Relaxed point defects in AgGaTeSe (I212121)

Each is one defect in a periodic cell, named by the atoms that it adds and removes. Nearby atoms may have rearranged, and its site needn't be the most stable one. Unless it was free, the lattice is the bulk crystal's, which may come from another functional.

Zn in place of one Ga atom (Ag32Ga31Se32Te32Zn, charge -1), relaxed in r2SCAN+rVV10:
128
Lattice="-12.1082 0 11.4378 12.1082 0 11.4378 0 12.5695 11.4378" pbc="T T T"
Te -1.606 0.007 2.877
Ga 3.016 1.516 4.354
Ga -3.028 1.64 4.354
Ag -0.022 4.702 4.5
Se 1.547 0.219 5.715
Se -4.539 0.264 5.704
Se -1.543 2.923 5.713
Zn 0 1.569 7.036
Te -7.488 0.007 8.575
Te -1.426 0.025 8.575
Te 4.596 0.017 8.592
Te -4.607 3.14 8.59
Te 1.412 3.125 8.573
Te -1.443 6.286 8.579
Ga 0.045 4.71 10.049
Ga -6.053 4.716 10.067
Ga 6.043 4.731 10.067
Ga 0.001 10.999 10.077
Ag -9.08 1.559 10.206
Ag -3.005 1.558 10.203
Ag 2.993 1.606 10.211
Ag 9.108 1.588 10.196
Ag -3.024 7.849 10.198
Ag 3.03 7.827 10.182
Se -7.565 3.377 11.428
Se -1.505 3.397 11.423
Se 4.539 3.401 11.437
Se -4.549 6.052 11.445
Se -1.524 9.671 11.434
Se 1.494 6.079 11.462
Ag 6.011 1.537 12.664
Ag -6.018 1.589 12.668
Ag -0.004 1.565 12.659
Ag -0.033 7.881 12.725
Ga -3.01 4.716 12.789
Ga 3.023 4.737 12.789
Te -7.618 0.011 14.25
Te 7.607 3.135 14.238
Te -1.592 0.007 14.286
Te -10.519 3.145 14.314
Te 1.589 3.133 14.268
Te -4.464 3.16 14.295
Te -7.646 6.275 14.306
Te -1.583 6.278 14.31
Te 4.469 6.28 14.312
Te -4.466 9.438 14.297
Te 1.594 9.439 14.289
Ga -3.038 1.572 15.791
Ga 3.031 1.582 15.789
Ga -9.092 7.85 15.801
Ga -3.02 7.867 15.796
Ga 3.025 7.866 15.791
Ga 9.073 7.865 15.79
Ag -6.048 4.715 15.938
Ag 0.027 4.697 15.899
Ag 6.092 4.705 15.905
Ag -6.037 11.005 15.938
Ag 0.027 11.029 15.922
Ag 6.031 11.017 15.918
Se -7.572 2.894 17.133
Se -1.517 2.909 17.149
Se 1.514 6.522 17.147
Se -4.541 0.233 17.164
Se 1.52 0.243 17.157
Se 4.534 2.925 17.159
Se -10.602 6.514 17.159
Se -4.531 6.528 17.159
Se 7.576 6.519 17.159
Se -7.573 9.194 17.156
Se -1.51 9.21 17.15
Se 4.534 9.198 17.162
Ag -9.111 4.67 18.424
Ag -3.047 4.701 18.427
Ag 3.003 4.717 18.431
Ag 9.086 4.701 18.407
Ag -3.009 11.043 18.426
Ag 3.017 11.01 18.415
Ga -6.073 1.573 18.512
Ga -0.002 1.575 18.511
Ga 6.06 1.584 18.513
Ga -6.053 7.861 18.519
Ga 0.007 7.871 18.51
Ga 6.055 7.855 18.503
Te -1.439 -0.001 20.007
Te -4.628 3.134 20.024
Te 1.432 3.134 20.028
Te -7.503 6.276 19.982
Te -1.442 6.289 19.996
Te 4.614 6.293 20.01
Te -10.673 9.419 20.017
Te -4.606 9.441 19.991
Te 1.437 9.427 20.023
Te 7.487 9.417 20.017
Ga -0.013 4.721 21.513
Ga -6.05 10.992 21.507
Ga -0.054 11.008 21.485
Ga 6.047 11.006 21.5
Ag -2.997 7.892 21.613
Ag 3.039 7.871 21.637
Se -4.54 6.082 22.842
Se -1.513 3.391 22.887
Se 1.528 6.041 22.863
Se -7.571 9.645 22.851
Se -1.488 9.637 22.909
Se 4.551 9.667 22.884
Se -10.606 12.336 22.886
Se -4.537 12.316 22.872
Se 1.508 12.315 22.857
Se 7.57 12.34 22.852
Ag -6.065 7.854 24.145
Ag -0.01 1.574 24.169
Ga -3.053 4.735 24.224
Ga 3.026 4.697 24.242
Ag 0.036 7.815 24.16
Ag 6.044 7.853 24.155
Ga -9.065 10.995 24.223
Ga -3.021 10.981 24.23
Ga 3.015 11.001 24.229
Ga 9.079 11.018 24.236
Te -1.603 6.281 25.735
Te -4.482 9.441 25.741
Te 1.586 9.431 25.74
Te 4.462 12.554 25.743
Ag 0.002 11.014 27.347
Se -1.516 9.201 28.586
Ag -3.038 10.987 29.859
Ag 3.023 10.997 29.864
Ga -0.013 7.853 29.953

One interstitial H atom (Ag12Ga12HSe12Te12, charge +1), loosely relaxed in r2SCAN+rVV10:
49
Lattice="-3.027 -9.4271 -5.7189 3.027 -9.4271 5.7189 -12.1082 0 0" pbc="T T T"
Ag -2.79 -7.861 -4.521
Ag -8.875 -7.837 -4.52
Ga -6.003 -11.051 -4.352
Ga -12.024 -11.06 -4.343
Te -4.594 -9.36 -2.965
Te -10.638 -9.361 -2.942
Te -13.575 -12.48 -2.776
Te -7.485 -12.538 -2.787
Te -13.553 -6.235 -2.799
Te -7.524 -6.238 -2.78
Ga -12.257 -14.264 -1.456
Ga -6.084 -14.237 -1.395
Ga -12.133 -7.904 -1.379
Ga -6.089 -7.907 -1.396
Ag -9.158 -10.923 -1.267
Ag -3.323 -11.022 -1.229
Ag -9.271 -4.709 -1.191
Ag -3.165 -4.734 -1.18
Se -10.461 -13.003 -0.089
Se -1.637 -9.218 -0.113
Se -7.567 -15.615 -0.044
Se -1.5 -15.599 0.022
Se -4.562 -12.953 0.006
Se -7.525 -9.277 0.01
Se -10.601 -6.634 0.024
Se -4.582 -6.599 0.009
Se -7.564 -3.006 -0.016
Se -1.515 -3.019 0.004
Se -10.586 -0.392 0.014
Se -4.536 -0.354 -0.003
H -11.352 -12.389 0.934
Ag -5.8 -10.96 1.189
Ag -5.896 -4.662 1.215
Ag 0.198 -4.675 1.225
Ga -9.008 -7.909 1.35
Ga -3.007 -14.231 1.356
Ga -3.016 -7.864 1.365
Ga -8.889 -14.28 1.461
Ag -0.28 -10.574 1.589
Te -1.584 -12.595 2.822
Te -7.563 -12.5 2.78
Te -1.544 -6.252 2.773
Te -7.609 -6.237 2.791
Te -4.465 -9.366 2.94
Te -10.454 -9.355 2.976
Ga -3.067 -11.047 4.348
Ga -9.106 -11.106 4.36
Ag -6.272 -7.889 4.511
Ag -0.179 -7.859 4.502

One interstitial H atom (Ag12Ga12HSe12Te12, charge -1), loosely relaxed in r2SCAN+rVV10:
49
Lattice="-3.027 -9.4271 -5.7189 3.027 -9.4271 5.7189 -12.1082 0 0" pbc="T T T"
Ag -8.713 -7.806 -4.467
Ag -2.752 -7.779 -4.458
Ga -5.963 -11.053 -4.327
Ga -12.035 -11.034 -4.313
Te -10.617 -9.315 -2.948
Te -4.568 -9.347 -2.919
Te -7.509 -12.416 -2.739
Te -1.46 -12.424 -2.709
Te -7.449 -6.142 -2.729
Te -1.44 -6.139 -2.707
Ga -6.863 -14.825 -2.026
Ga -12.191 -14.179 -1.364
Ga -12.151 -7.892 -1.378
Ga -6.1 -7.89 -1.363
Ag -9.368 -4.633 -1.249
Ag -3.296 -4.621 -1.157
Ag -9.302 -10.866 -1.113
Ag -3.45 -11.022 -1.022
Se -4.608 -13.131 -0.108
Se -1.505 -9.327 -0.067
Se -10.574 -12.91 -0.012
Se -10.573 -6.622 -0.002
Se -4.488 -6.643 -0.023
Se -7.598 -2.957 -0.04
Se -1.479 -2.998 -0.001
Se -10.619 -0.357 0.041
Se -4.483 -0.329 -0.01
Se -7.603 -15.66 0.146
Se -1.473 -15.545 0.075
Se -7.486 -9.288 0.079
Ag -5.456 -11.036 1.118
Ag -5.801 -4.585 1.104
Ag 0.269 -10.922 1.179
Ag 0.321 -4.615 1.203
Ga -2.991 -14.065 1.333
Ga -9.013 -14.159 1.393
Ga -8.999 -7.895 1.378
Ga -2.865 -7.899 1.363
Te -7.588 -12.404 2.696
Te -1.541 -12.438 2.782
H -4.748 -6.275 2.821
Te -7.65 -6.159 2.764
Te -1.527 -6.161 2.753
Te -10.531 -9.308 2.966
Te -4.465 -9.29 2.959
Ga -9.118 -11.04 4.322
Ga -3.072 -10.995 4.333
Ag -0.201 -7.73 4.557
Ag -6.398 -7.748 4.654

One interstitial P atom (Ag12Ga12PSe12Te12, charge -3), loosely relaxed in r2SCAN+rVV10:
49
Lattice="-3.027 -9.4271 -5.7189 3.027 -9.4271 5.7189 -12.1082 0 0" pbc="T T T"
Se -13.693 -9.503 -5.541
Ag -8.632 -7.945 -4.46
Ga -6.091 -11.427 -4.261
Ga -12.174 -10.93 -4.324
Ag -3.072 -7.578 -4.092
Te -4.735 -9.47 -2.955
Te -13.145 -6.179 -3.019
Te -10.62 -9.417 -2.893
Te -1.524 -12.506 -2.785
Te -7.415 -6.317 -2.646
Te -7.428 -12.374 -2.05
Ag -2.642 -4.6 -1.611
Ga -5.966 -14.468 -1.412
Ga -12.268 -14.226 -1.36
Ga -12.237 -7.919 -1.431
Ag -3.392 -11.056 -1.184
Ga -6.098 -8.128 -1.195
Ag -9.264 -4.746 -1.194
Ag -9.935 -11.033 -0.853
Se -1.572 -9.349 -0.079
Se -4.709 -5.089 -0.107
Se -7.342 -15.79 0.034
Se -1.646 -15.664 -0.024
Se -7.777 -9.485 0.047
Se -10.555 -6.748 -0.023
Se -1.301 -2.913 -0.042
Se -4.513 -0.529 0.026
Se -4.513 -13.086 0.055
Se -7.728 -2.957 0.103
Se -10.952 -13.121 0.335
Ga -8.412 -13.471 0.386
P -5.121 -7.143 0.649
Ag 0.389 -4.666 0.998
Ag -5.872 -11.059 1.248
Ag 0.203 -10.778 1.238
Ga -3.086 -8.001 1.28
Ga -9.002 -7.937 1.427
Ga -2.934 -14.255 1.472
Ag -6.106 -4.023 1.9
Te -1.527 -6.27 2.525
Te -1.551 -12.432 2.713
Te -7.646 -12.529 2.849
Te -7.627 -6.201 2.858
Te -4.449 -9.486 2.991
Te 1.591 -9.307 3.063
Ga -3.103 -11.172 4.409
Ga -8.947 -10.917 4.408
Ag -6.141 -7.828 4.512
Ag -0.472 -7.84 4.528

One interstitial P atom (Ag12Ga12PSe12Te12, charge -1), loosely relaxed in r2SCAN+rVV10:
49
Lattice="-3.027 -9.4271 -5.7189 3.027 -9.4271 5.7189 -12.1082 0 0" pbc="T T T"
Ag -8.655 -7.718 -4.678
Ag -2.817 -7.792 -4.522
Ga -5.9 -11.1 -4.36
Ga -12.002 -11.098 -4.296
Te -10.633 -9.192 -3.187
Te -4.564 -9.376 -2.934
Te -7.414 -12.58 -2.849
Te -13.446 -12.631 -2.749
Te -13.489 -6.282 -2.747
Te -7.499 -6.189 -2.748
Ag -8.771 -10.594 -1.68
Ga -6.024 -14.215 -1.374
Ga -12.157 -8.035 -1.391
Ga -6.026 -7.842 -1.381
Ag -3.139 -11.07 -1.307
Ag -3.13 -4.698 -1.255
Ga -12.14 -14.406 -1.248
Ag -9.451 -4.748 -1.223
Se -10.842 -11.39 -0.351
Se -7.514 -15.597 -0.071
Se -7.663 -3.044 -0.099
Se -1.7 -15.766 -0.031
Se -4.496 -12.922 0.012
Se -7.387 -9.232 0.038
Se -1.684 -9.22 -0.01
Se -10.581 -6.777 -0.001
Se -4.586 -6.472 0.019
Se -1.433 -3.051 -0.022
Se -4.612 -0.527 0.081
Se -10.588 -0.427 0.07
P -11.122 -13.404 0.554
Ga -9.095 -14.246 1.229
Ag 0.344 -4.719 1.166
Ag -6.017 -4.583 1.222
Ag -5.789 -11.008 1.279
Ga -3.076 -7.808 1.349
Ga -2.92 -14.228 1.364
Ga -8.964 -7.956 1.382
Ag -0.062 -10.363 1.706
Te -7.667 -12.56 2.681
Te -1.498 -12.512 2.75
Te -1.529 -6.228 2.728
Te -7.589 -6.259 2.785
Te -4.462 -9.338 2.98
Te -10.378 -9.134 3.248
Ga -3.093 -11.151 4.274
Ga -9.065 -11.096 4.319
Ag -6.314 -7.895 4.565
Ag -0.553 -7.942 4.593

One interstitial P atom (Ag12Ga12PSe12Te12, charge +1), loosely relaxed in r2SCAN+rVV10:
49
Lattice="-3.027 -9.4271 -5.7189 3.027 -9.4271 5.7189 -12.1082 0 0" pbc="T T T"
Ag -8.65 -7.874 -4.599
Ag -2.791 -7.887 -4.55
Ga -12.048 -11.125 -4.34
Ga -5.955 -11.124 -4.327
Te -10.68 -9.27 -3.102
Te -4.609 -9.357 -2.965
Te -13.51 -6.261 -2.863
Te -7.471 -12.582 -2.769
Te -1.461 -12.504 -2.714
Te -7.554 -6.222 -2.746
Ag -8.719 -10.425 -1.634
Ga -12.323 -14.327 -1.358
Ga -6.069 -14.276 -1.38
Ga -12.162 -7.92 -1.394
Ga -6.018 -7.804 -1.374
Ag -3.084 -4.688 -1.301
Ag -3.37 -11.033 -1.224
Ag -9.394 -4.698 -1.21
Se -1.738 -9.163 -0.148
Se -7.465 -15.723 -0.031
Se -1.612 -15.723 0.024
P -10.591 -13.42 -0.004
Se -4.539 -12.999 0.001
Se -10.605 -11.302 -0.003
Se -10.593 -6.695 0
Se -4.54 -6.454 -0.003
Se -7.615 -3.069 -0.034
Se -1.464 -3.068 0.02
Se -4.538 -0.512 -0.002
Se -10.592 -0.44 0.002
Se -7.337 -9.165 0.138
Ag -5.705 -11.025 1.221
Ag 0.311 -4.692 1.206
Ag -5.994 -4.68 1.29
Ga -8.856 -14.321 1.35
Ga -3.004 -14.274 1.377
Ga -9.013 -7.918 1.385
Ga -3.058 -7.803 1.365
Ag -0.363 -10.396 1.648
Te -7.608 -12.502 2.71
Te -1.522 -6.222 2.741
Te -1.599 -12.574 2.76
Te -7.664 -6.262 2.856
Te -4.462 -9.354 2.963
Te 1.619 -9.264 3.101
Ga -9.129 -11.124 4.335
Ga -3.118 -11.126 4.32
Ag -6.286 -7.895 4.551
Ag -0.425 -7.879 4.592

One interstitial P atom (Ag12Ga12PSe12Te12, charge -2, atomic moments summing to 0.7 μB), relaxed in r2SCAN+rVV10:
49
Lattice="-3.027 -9.4271 -5.7189 3.027 -9.4271 5.7189 -12.1082 0 0" pbc="T T T"
Ga -6.26 -11.159 -4.627
Ga -12.262 -10.94 -4.278
Ag -3.026 -7.872 -4.332
Ag -8.877 -7.69 -4.227
Te -4.718 -9.581 -3.005
Te -10.7 -9.356 -2.871
Te -13.575 -6.238 -2.794
Te -1.55 -12.461 -2.629
Te -7.359 -6.149 -2.61
Te -7.507 -12.298 -2.317
Ag -3.017 -4.41 -1.562
Ga -6.209 -14.285 -1.356
Ga -12.204 -14.247 -1.392
Ga -6.023 -8.041 -1.363
Ga -12.175 -7.869 -1.325
Ag -9.331 -4.603 -1.244
Ag -3.443 -10.989 -1.044
Ag -9.558 -10.934 -0.971
Se -1.513 -15.701 -0.079
Se -1.222 -2.855 -0.141
Se -4.538 -18.772 -0.023
Se -4.543 -13.152 0
Se -10.632 -13.093 0.044
Se -7.605 -9.309 0.008
Se -1.498 -9.31 -0.034
Se -4.547 -6.768 -0.015
Se -10.6 -6.555 -0.005
P -4.525 -3.382 0.049
Se -10.587 -0.103 -0.004
Se -7.575 -15.702 0.064
Se -7.859 -2.869 0.099
Ag -5.636 -10.954 1.013
Ag 0.415 -10.884 1.021
Ag 0.237 -4.586 1.211
Ga -2.881 -14.291 1.344
Ga -3.068 -8.029 1.343
Ga -9 -7.846 1.306
Ga -8.979 -14.243 1.386
Ag -6.101 -4.304 1.652
Te -1.553 -12.358 2.377
Te -7.511 -12.453 2.597
Te -1.732 -6.131 2.586
Te -7.595 -6.229 2.793
Te -10.459 -9.329 2.871
Te -4.336 -9.592 2.988
Ag -0.214 -7.669 4.199
Ga -8.9 -10.941 4.254
Ag -6.038 -7.894 4.307
Ga -2.786 -11.207 4.622

One interstitial P atom (Ag12Ga12PSe12Te12, atomic moments summing to 0.6 μB), loosely relaxed in r2SCAN+rVV10:
49
Lattice="-3.027 -9.4271 -5.7189 3.027 -9.4271 5.7189 -12.1082 0 0" pbc="T T T"
Ag -8.65 -7.764 -4.659
Ag -2.795 -7.824 -4.536
Ga -12.013 -11.119 -4.313
Ga -5.926 -11.109 -4.331
Te -10.651 -9.218 -3.169
Te -4.576 -9.362 -2.944
Te -13.512 -12.59 -2.754
Te -7.457 -12.57 -2.815
Te -13.499 -6.275 -2.78
Te -7.519 -6.205 -2.741
Ag -8.711 -10.458 -1.703
Ga -6.06 -14.233 -1.374
Ga -12.154 -8 -1.387
Ga -6.013 -7.823 -1.372
Ga -12.251 -14.374 -1.313
Ag -3.233 -11.069 -1.288
Ag -3.105 -4.687 -1.279
Ag -9.432 -4.738 -1.215
Se -10.757 -11.322 -0.303
Se -7.516 -15.637 -0.05
Se -1.69 -9.225 -0.063
Se -7.636 -3.062 -0.072
Se -1.666 -15.749 0.002
Se -4.521 -12.952 0.006
Se -10.581 -6.758 0.004
Se -4.548 -6.468 0.006
Se -1.454 -3.056 0.006
Se -4.581 -0.522 0.049
Se -7.353 -9.2 0.088
Se -10.593 -0.442 0.056
P -10.886 -13.395 0.299
Ag 0.317 -4.727 1.167
Ag -6.001 -4.634 1.249
Ga -8.985 -14.267 1.323
Ag -5.749 -11.017 1.267
Ga -2.965 -14.243 1.371
Ga -8.978 -7.948 1.395
Ga -3.052 -7.817 1.351
Ag -0.181 -10.412 1.692
Te -7.642 -12.523 2.715
Te -1.536 -6.226 2.74
Te -1.541 -12.545 2.756
Te -7.62 -6.263 2.826
Te -4.453 -9.34 2.976
Te 1.67 -9.194 3.183
Ga -9.107 -11.1 4.342
Ga -3.101 -11.14 4.299
Ag -6.31 -7.912 4.567
Ag -0.509 -7.907 4.605

One interstitial Na atom (Ag12Ga12NaSe12Te12, charge -1), loosely relaxed in r2SCAN+rVV10:
49
Lattice="-3.027 -9.4271 -5.7189 3.027 -9.4271 5.7189 -12.1082 0 0" pbc="T T T"
Ga -12.156 -11.057 -4.355
Ag -3.143 -7.853 -4.39
Ga -6.066 -11.06 -4.316
Te -10.564 -9.436 -3.095
Te -13.466 -6.342 -2.965
Te -7.58 -6.31 -2.942
Te -13.579 -12.612 -2.83
Te -7.471 -12.623 -2.795
Te -4.676 -9.468 -2.785
Ga -12.013 -8.012 -1.502
Ga -6.194 -7.862 -1.354
Ga -12.136 -14.178 -1.323
Ag -9.204 -11.03 -1.34
Ag -3.106 -4.876 -1.334
Ag -9.214 -4.785 -1.319
Ag -2.975 -10.964 -1.166
Ga -5.866 -13.937 -1.133
Se -7.572 -15.35 -0.097
Se -1.442 -9.116 -0.07
Se -7.705 -2.981 -0.053
Se -10.658 -12.782 -0.009
Se -7.688 -9.281 -0.027
Se -10.6 -6.613 -0.03
Se -4.786 -6.539 0.017
Se -4.576 -0.378 0.045
Se -1.536 -15.435 0.083
Se -1.578 -3.031 0.05
Se -10.767 -0.337 0.093
Se -4.515 -12.566 0.274
Ga -2.018 -6.6 0.399
Ag -6.03 -17.185 0.966
Ag -0.062 -10.948 1.185
Ag -6.199 -4.644 1.235
Ga -9.098 -14.121 1.284
Ag 0.006 -4.859 1.349
Ga -9.138 -7.938 1.37
Ga -3.024 -14.083 1.458
Ag -6.126 -10.7 1.578
Te -4.064 -9.382 2.724
Te -7.717 -12.55 2.85
Na -4.543 -6.493 2.836
Te -1.533 -12.566 2.919
Te 1.5 -9.458 2.921
Te -7.676 -6.399 2.931
Te -1.549 -6.259 3.223
Ag -6.385 -8.756 3.903
Ga -9.214 -11.096 4.408
Ga -3.122 -11.063 4.37
Ag 0.02 -7.949 4.701

One interstitial Na atom (Ag12Ga12NaSe12Te12, atomic moments summing to 0.7 μB), loosely relaxed in r2SCAN+rVV10:
49
Lattice="-3.027 -9.4271 -5.7189 3.027 -9.4271 5.7189 -12.1082 0 0" pbc="T T T"
Ag -9.075 -7.774 -4.691
Ga -12.174 -11.053 -4.367
Ag -3.113 -7.8 -4.419
Ga -6.064 -11.016 -4.319
Te -10.582 -9.457 -3.071
Te -13.592 -12.628 -2.856
Te -13.478 -6.307 -2.924
Te -7.557 -6.317 -2.92
Te -7.479 -12.581 -2.802
Te -4.618 -9.452 -2.805
Ga -11.99 -7.965 -1.521
Ga -6.146 -7.881 -1.383
Ga -12.137 -14.172 -1.338
Ag -9.202 -11.016 -1.298
Ag -9.17 -4.765 -1.32
Ga -5.902 -13.919 -1.165
Ag -2.969 -10.986 -1.185
Ag -3.057 -4.912 -1.206
Se -7.555 -15.342 -0.059
Se -1.451 -9.072 -0.096
Se -7.688 -2.96 -0.051
Se -1.562 -15.454 0.033
Se -10.674 -12.779 -0.003
Se -7.65 -9.258 -0.033
Se -10.591 -6.582 -0.049
Se -1.583 -2.999 0.046
Se -4.568 -0.335 0.029
Se -4.788 -6.519 0.08
Se -10.775 -0.313 0.082
Se -4.498 -12.602 0.245
Ga -2.226 -6.779 0.521
Ag -0.122 -10.968 1.22
Ga -9.094 -14.084 1.308
Ga -9.129 -7.921 1.346
Ag -0.031 -4.857 1.252
Ag -6.248 -4.607 1.327
Ga -3.012 -14.109 1.456
Ag -6.093 -10.733 1.539
Te -4.035 -9.408 2.7
Te -7.692 -12.536 2.858
Te 1.506 -9.462 2.868
Na -4.601 -6.52 2.931
Te -7.68 -6.42 2.947
Te -1.508 -12.631 2.954
Te -1.531 -6.244 3.133
Ag -6.38 -8.838 3.848
Ga -9.209 -11.08 4.384
Ga -3.091 -11.069 4.364
Ag 0.036 -7.957 4.636

One interstitial Na atom (Ag32Ga32NaSe32Te32, charge +1), relaxed in r2SCAN+rVV10:
129
Lattice="-12.1082 0 11.4378 12.1082 0 11.4378 0 12.5695 11.4378" pbc="T T T"
Ga 2.984 1.501 4.326
Ga -3.049 1.557 4.337
Ag -0.078 4.741 4.494
Se -4.551 0.214 5.701
Se 1.515 0.175 5.725
Se -1.515 2.869 5.701
Ga 0.023 1.558 7.057
Te -4.604 3.169 8.538
Te 1.474 3.182 8.488
Te -7.497 0.029 8.597
Te -1.428 0.039 8.596
Te 4.627 0.037 8.6
Te -1.449 6.307 8.6
Ga 0.025 4.703 10.022
Ga -6.071 4.69 10.062
Ga 6.045 4.706 10.053
Ga -0.005 10.995 10.055
Ag -3.13 1.537 10.176
Ag -9.151 1.567 10.198
Ag 2.961 1.602 10.167
Ag 9.006 1.578 10.197
Ag -3.082 7.848 10.222
Ag 2.962 7.853 10.201
Se -7.561 3.33 11.424
Se -1.459 3.288 11.355
Se 4.545 3.352 11.409
Se 1.513 6.014 11.432
Se -1.503 9.636 11.414
Se -4.533 6.001 11.458
Ag -6.007 1.59 12.727
Ag 0.065 1.585 12.729
Ag 6.099 1.61 12.696
Ga -2.917 4.594 12.716
Ag 0.04 7.857 12.668
Ga 3.055 4.693 12.784
Te -7.745 6.336 14.237
Te -1.607 0.034 14.262
Te 4.479 0.025 14.261
Te -10.536 3.165 14.344
Te -4.474 3.185 14.342
Te 1.596 3.176 14.323
Te 7.637 3.176 14.319
Na -4.726 6.272 14.309
Te -1.557 6.286 14.271
Te 4.48 6.292 14.263
Te -4.431 9.44 14.312
Te 1.594 9.426 14.294
Te -1.591 12.568 14.275
Ga -3.041 1.556 15.809
Ga 3.02 1.56 15.786
Ga 3.027 7.835 15.777
Ga 9.054 7.84 15.778
Ag -0.036 4.715 15.948
Ag 5.998 4.722 15.935
Ga -2.915 7.931 15.88
Ag -6.089 11.007 15.889
Ag -0.001 11.009 15.883
Ag 5.998 10.996 15.927
Ag -6.409 4.671 16.015
Se -4.524 0.184 17.15
Se 1.52 0.208 17.145
Se -10.603 6.516 17.142
Se -4.523 6.521 17.148
Se -7.567 9.195 17.147
Se -7.631 2.773 17.215
Se -1.51 2.879 17.158
Se 4.533 2.886 17.159
Se 1.527 6.499 17.153
Se 7.575 6.488 17.156
Se -1.455 9.241 17.226
Se 4.54 9.16 17.156
Ag -8.984 4.768 18.345
Ag -2.947 4.735 18.403
Ag 3.087 4.732 18.423
Ag 9.158 4.718 18.392
Ag 3.109 11.002 18.431
Ga -5.994 1.526 18.524
Ga 0.021 1.549 18.51
Ga 6.062 1.561 18.509
Ga 0.057 7.845 18.539
Ga 6.078 7.842 18.508
Ga -6.053 7.864 18.51
Ag -3.024 11.057 18.455
Te -1.446 0.03 20.037
Te -4.6 3.175 19.967
Te 1.443 3.159 19.983
Te -7.495 6.318 20.025
Te -1.439 6.325 20.034
Te 4.622 6.314 20.047
Te -10.667 9.437 19.984
Te -4.608 9.434 19.999
Te 7.507 9.432 19.996
Te 1.463 9.455 20.01
Ga -0.035 4.68 21.49
Ga -6.077 10.985 21.5
Ga -0.014 11 21.51
Ga 6.062 11.005 21.482
Ag 2.904 7.783 21.639
Ag -3.067 7.862 21.659
Se 4.443 9.705 22.758
Se -1.523 3.336 22.864
Se -4.545 6.023 22.867
Se 1.462 5.993 22.899
Se -7.566 9.623 22.854
Se -1.515 9.653 22.869
Se -10.607 12.311 22.882
Se -4.569 12.307 22.89
Se 7.553 12.314 22.885
Se 1.498 12.351 22.861
Ag 0.039 1.587 24.15
Ag -6.001 7.864 24.125
Ag 0.039 7.89 24.141
Ag 5.917 8.062 24.065
Ga 3.007 4.64 24.195
Ga -3.015 4.696 24.221
Ga -9.067 10.97 24.208
Ga -3.025 10.984 24.232
Ga 3.022 11.037 24.219
Ga 9.113 10.993 24.196
Te -1.593 6.305 25.697
Te 1.563 9.498 25.736
Te -7.642 12.56 25.699
Te -4.48 9.452 25.752
Ga 2.964 7.921 27.247
Ag -0.079 11.036 27.364
Se -1.52 9.167 28.573
Ga -0.005 7.853 29.949
Ag -2.954 10.988 29.861
Ag 3.068 11.018 29.863

One interstitial Be atom (Ag12BeGa12Se12Te12, charge +2), loosely relaxed in r2SCAN+rVV10:
49
Lattice="-3.027 -9.4271 -5.7189 3.027 -9.4271 5.7189 -12.1082 0 0" pbc="T T T"
Ag -2.709 -7.791 -4.473
Ag -8.86 -7.676 -4.486
Ga -5.786 -11.044 -4.366
Ga -12.249 -10.983 -4.311
Be -9.03 -11.394 -4.232
Te -10.76 -9.26 -3.037
Te -4.539 -9.298 -2.949
Te -7.293 -12.549 -2.793
Te -1.496 -12.498 -2.715
Te -7.475 -6.169 -2.724
Te -1.458 -6.143 -2.725
Ag -9.228 -10.964 -1.623
Ga -12.071 -14.134 -1.365
Ga -6.136 -7.943 -1.374
Ga -12.213 -7.86 -1.3
Ga -6.063 -14.378 -1.216
Ag -3.303 -10.956 -1.18
Ag -9.397 -4.78 -1.227
Ag -3.354 -4.703 -1.161
Se -10.454 -12.822 -0.096
Se -7.646 -9.339 -0.083
Se -1.494 -3.057 -0.068
Se -10.66 -0.32 -0.05
Se -7.667 -15.611 0.032
Se -4.561 -12.936 0.02
Se -1.518 -9.326 0.005
Se -4.556 -6.7 0.01
Se -1.371 -15.467 0.11
Se -10.619 -6.659 0.07
Se -7.537 -2.905 0.118
Se -4.776 -0.561 0.301
Ag 0.24 -11.01 1.134
Ag -5.845 -10.901 1.115
Ag -5.742 -4.684 1.226
Ag 0.242 -4.652 1.207
Ga -2.964 -14.154 1.399
Ga -9.023 -14.122 1.421
Ga -9.022 -7.954 1.383
Ga -2.978 -7.963 1.374
Te -7.624 -6.195 2.721
Te -1.62 -6.204 2.739
Te -7.537 -12.469 2.784
Te -1.534 -12.471 2.772
Te 1.547 -9.417 2.931
Te -4.544 -9.335 2.936
Ga -3.112 -11.037 4.212
Ga -9.129 -11.084 4.302
Ag 0.201 -7.458 4.26
Ag -6.343 -7.805 4.485

One interstitial Be atom (Ag12BeGa12Se12Te12), loosely relaxed in r2SCAN+rVV10:
49
Lattice="-3.027 -9.4271 -5.7189 3.027 -9.4271 5.7189 -12.1082 0 0" pbc="T T T"
Ag -8.727 -7.687 -4.464
Ag -2.721 -7.737 -4.405
Ga -5.927 -10.982 -4.31
Ga -12.036 -10.938 -4.335
Te -10.586 -9.276 -2.967
Te -4.502 -9.32 -2.87
Te -13.524 -12.423 -2.755
Te -7.396 -6.123 -2.687
Te -7.332 -12.368 -2.634
Te -1.514 -6.096 -2.581
Ga -7.072 -14.982 -2.15
Ga -12.154 -7.899 -1.421
Ga -6.126 -7.935 -1.364
Ga -12.129 -14.044 -1.265
Ag -9.389 -4.698 -1.255
Ag -9.282 -10.89 -1.22
Ag -3.433 -11.084 -1.025
Ag -3.42 -4.611 -0.89
Se -4.549 -13.213 -0.107
Se -1.437 -9.404 -0.11
Se -7.658 -2.879 -0.096
Se -10.492 -12.862 0.032
Se -10.609 -6.648 -0.009
Se -1.456 -2.945 0.029
Se -10.587 -0.244 -0.002
Se -4.455 -0.235 0.038
Se -1.389 -15.51 0.071
Se -7.479 -9.357 0.065
Se -7.686 -15.681 0.166
Se -4.549 -6.748 0.191
Ag -5.481 -11.13 1.064
Ag 0.308 -4.624 1.208
Ag 0.277 -10.949 1.253
Ga -9.069 -8.01 1.275
Ag -5.915 -4.235 1.295
Ga -2.922 -14.049 1.368
Ga -2.618 -7.967 1.394
Ga -9.028 -14.204 1.486
Be -5.397 -6.622 2.218
Te -7.748 -6.153 2.61
Te -7.573 -12.418 2.722
Te -4.367 -9.368 2.836
Te -1.536 -6.112 2.803
Te -1.493 -12.456 2.89
Te 1.586 -9.299 2.996
Ga -9.081 -11.016 4.34
Ga -3.003 -10.959 4.422
Ag -6.264 -7.811 4.363
Ag -0.157 -7.672 4.556
